Relaxed point defects in GeO2 (P3221)

Each is one defect in a periodic cell, named by the atoms that it adds and removes. Nearby atoms may have rearranged, and its site needn't be the most stable one. Unless it was free, the lattice is the bulk crystal's, which may come from another functional.

One O vacancy (Ge24O47), relaxed in r2SCAN:
71
Lattice="4.9945 8.6507 0 4.9945 -8.6507 0 0 17.3014 -11.3546" pbc="T T T"
Ge 3.837 15.351 -11.342
Ge 8.843 15.397 -11.343
O 5.494 15.584 -10.852
O 7.973 19.896 -10.913
O 0.484 15.693 -10.797
O 2.991 19.928 -10.848
O 5.48 10.377 -9.966
O 7.99 14.71 -9.978
O 5.483 19.042 -9.981
O 2.982 14.817 -9.913
Ge 3.799 10.576 -9.531
Ge 6.336 14.927 -9.469
Ge 3.842 19.31 -9.451
Ge 1.342 15.106 -9.386
O 3.193 9.035 -8.987
O 5.702 13.376 -8.994
O 0.758 13.536 -8.892
O 3.15 17.833 -8.852
O 3.661 11.628 -8.144
O 8.707 11.764 -8.105
O 6.192 15.978 -8.075
O 6.151 7.54 -8.013
Ge 4.75 4.397 -7.552
Ge 2.219 8.649 -7.58
Ge 4.744 12.888 -7.614
Ge 7.184 8.84 -7.407
O 1.194 9.961 -7.065
O 3.697 5.676 -7.018
O 3.742 14.167 -6.999
O 5.816 12.27 -6.39
O 5.738 3.935 -6.187
O 8.303 8.205 -6.2
O 3.263 8.29 -6.215
Ge 6.45 10.719 -5.874
Ge 6.359 2.384 -5.69
Ge 3.87 6.751 -5.655
Ge 3.89 15.307 -5.686
O 5.53 6.972 -5.164
O 8.004 11.206 -5.198
O 3.026 11.261 -5.216
O 5.552 15.523 -5.198
O 5.509 10.195 -4.467
O 5.528 1.74 -4.292
O 8.026 6.049 -4.285
O 3.047 6.097 -4.259
Ge 3.911 10.571 -3.872
Ge 3.868 1.966 -3.801
Ge 1.384 6.29 -3.773
Ge 6.376 6.299 -3.785
O 3.264 0.422 -3.261
O 0.76 4.75 -3.261
O 5.741 4.759 -3.276
O 3.234 9.063 -3.304
O 8.783 2.984 -2.484
O 6.192 -1.276 -2.418
O 3.694 3.063 -2.445
O 6.228 7.354 -2.399
Ge 4.739 -4.327 -1.905
Ge 2.26 0.016 -1.892
Ge 7.232 0.033 -1.92
Ge 4.724 4.364 -1.909
O 1.215 1.317 -1.386
O 6.172 1.324 -1.415
O 3.723 5.686 -1.376
O 3.677 -3.057 -1.341
O 5.713 -4.735 -0.511
O 3.249 -0.395 -0.512
O 8.209 -0.369 -0.523
O 5.694 3.936 -0.517
Ge 6.339 -6.276 0
Ge 6.307 2.382 -0.034
